Relaxed surfaces of N2Ta6Au3 (C2/m)

Miller indices refer to the conventional cell with roughly a = 5.2 Å, b = 9.1 Å, c = 14.3 Å, beta = 97.0°. A slab's termination, or an adsorbate's site, needn't be the most stable one. Unless it was free, the lattice is the bulk crystal's, which may come from another functional.

A (001) slab (6 Au, 4 N and 12 Ta atoms), relaxed in RPBE:
22
Lattice="5.3262 0 0 2.6664 4.6107 0 0 0 26.8127" pbc="T T F"
Au 4.444 1.53 7.472
Au 1.782 3.066 7.477
Au 4.446 4.603 7.477
Ta 0.936 1.53 9.709
Ta 3.534 3.106 9.707
Ta 6.199 4.566 9.709
N 4.443 1.531 10.912
Ta 2.673 1.531 12.15
Ta 5.329 3.063 12.15
Ta 2.667 4.61 12.151
N 1.78 3.068 13.406
N 4.445 4.606 13.406
Ta 3.557 0 14.662
Ta 0.886 1.532 14.662
Ta 3.559 3.064 14.662
N 4.442 1.532 15.9
Ta 2.623 1.534 17.104
Ta 5.352 3.108 17.104
Ta 2.691 4.568 17.106
Au 4.442 1.533 19.341
Au 1.779 3.071 19.335
Au 4.443 4.608 19.335

A (001) slab with CO added as an adsorbate (18 Au, 1 C, 12 N, 1 O and 36 Ta atoms), relaxed in RPBE with the first 36 atoms held:
68
Lattice="0.0067 9.2214 0 -7.9859 4.6107 0 0 0 26.8127" pbc="T T F"
Au -0.883 1.53 6.222
Au -3.544 3.066 6.227
Au -6.206 4.603 6.227
Au -0.88 4.603 6.227
Au -3.542 6.141 6.222
Au -6.204 7.677 6.227
Au -0.878 7.677 6.227
Au -3.54 9.214 6.227
Au -6.202 10.751 6.222
Ta -1.792 3.106 8.457
Ta -4.453 4.566 8.459
Ta -7.049 6.14 8.459
Ta -1.723 6.14 8.459
Ta -4.451 7.717 8.457
Ta -7.113 9.177 8.459
Ta -1.786 9.177 8.459
Ta -4.383 10.751 8.459
Ta -7.111 12.327 8.457
N -0.883 1.531 9.662
N -3.543 6.142 9.662
N -6.203 10.752 9.662
Ta 0 -0.001 10.901
Ta -2.653 1.531 10.9
Ta 0.003 3.063 10.9
Ta -2.659 4.61 10.901
Ta -5.313 6.142 10.9
Ta -2.657 7.674 10.9
Ta -5.319 9.221 10.901
Ta -7.972 10.753 10.9
Ta -5.317 12.285 10.9
N -3.546 3.068 12.156
N -6.207 4.606 12.156
N -0.881 4.606 12.156
N -6.206 7.679 12.156
N -0.88 7.679 12.156
N -3.54 9.216 12.156
Ta -1.768 3.061 13.412
Ta -4.427 4.61 13.413
Ta -7.099 6.139 13.416
Ta -1.777 6.142 13.407
Ta -4.425 7.677 13.415
Ta -7.092 9.221 13.416
Ta -1.761 9.223 13.407
Ta -4.434 10.754 13.413
Ta -7.085 12.282 13.406
N -0.884 1.528 14.656
N -3.54 6.143 14.656
N -6.205 10.754 14.655
Ta -5.309 3.116 15.853
Ta -2.623 4.57 15.854
Ta -5.363 6.144 15.851
Ta -0.054 6.181 15.864
Ta -7.957 7.715 15.85
Ta -2.589 7.713 15.865
Ta 0.005 9.141 15.866
Ta -5.296 9.177 15.851
Ta -2.7 10.741 15.853
Au -0.882 1.548 18.068
Au -3.547 3.069 18.086
Au -6.19 4.624 18.078
Au -0.876 4.579 18.078
Au -3.561 6.137 18.068
Au -6.206 7.68 18.101
Au -3.566 9.224 18.079
Au -6.19 10.743 18.068
Au -0.883 7.675 18.3
C -0.875 7.66 20.355
O -0.872 7.647 21.505

A (001) slab with CO added as an adsorbate (18 Au, 1 C, 12 N, 1 O and 36 Ta atoms), relaxed in RPBE with the first 36 atoms held:
68
Lattice="0.0067 9.2214 0 -7.9859 4.6107 0 0 0 26.8127" pbc="T T F"
Au -0.883 1.53 6.222
Au -3.544 3.066 6.227
Au -6.206 4.603 6.227
Au -0.88 4.603 6.227
Au -3.542 6.141 6.222
Au -6.204 7.677 6.227
Au -0.878 7.677 6.227
Au -3.54 9.214 6.227
Au -6.202 10.751 6.222
Ta -1.792 3.106 8.457
Ta -4.453 4.566 8.459
Ta -7.049 6.14 8.459
Ta -1.723 6.14 8.459
Ta -4.451 7.717 8.457
Ta -7.113 9.177 8.459
Ta -1.786 9.177 8.459
Ta -4.383 10.751 8.459
Ta -7.111 12.327 8.457
N -0.883 1.531 9.662
N -3.543 6.142 9.662
N -6.203 10.752 9.662
Ta 0 -0.001 10.901
Ta -2.653 1.531 10.9
Ta 0.003 3.063 10.9
Ta -2.659 4.61 10.901
Ta -5.313 6.142 10.9
Ta -2.657 7.674 10.9
Ta -5.319 9.221 10.901
Ta -7.972 10.753 10.9
Ta -5.317 12.285 10.9
N -3.546 3.068 12.156
N -6.207 4.606 12.156
N -0.881 4.606 12.156
N -6.206 7.679 12.156
N -0.88 7.679 12.156
N -3.54 9.216 12.156
Ta -1.766 3.061 13.405
Ta -4.433 4.611 13.399
Ta -7.102 6.145 13.406
Ta -1.772 6.146 13.399
Ta -4.426 7.672 13.413
Ta -7.089 9.223 13.419
Ta -1.764 9.225 13.406
Ta -4.435 10.754 13.419
Ta -7.087 12.286 13.441
N -0.879 1.524 14.645
N -3.545 6.146 14.647
N -6.199 10.745 14.672
Ta -2.624 4.549 15.769
Ta -7.956 7.715 15.849
Ta -2.695 10.75 15.849
Ta -5.253 3.067 15.908
Ta -5.37 6.119 15.853
Ta -0.025 6.083 15.908
Ta -2.609 7.712 15.853
Ta -5.285 9.161 15.862
Ta -7.951 13.783 15.854
Au -3.588 6.22 18.045
Au -0.833 1.445 18.055
Au -6.185 4.566 18.104
Au -0.856 7.64 18.104
Au -6.232 7.679 18.085
Au -3.527 9.239 18.085
Au -6.196 10.741 18.135
Au -3.516 3.121 18.153
Au -0.942 4.607 18.153
C -2.21 3.83 19.958
O -2.204 3.821 21.121
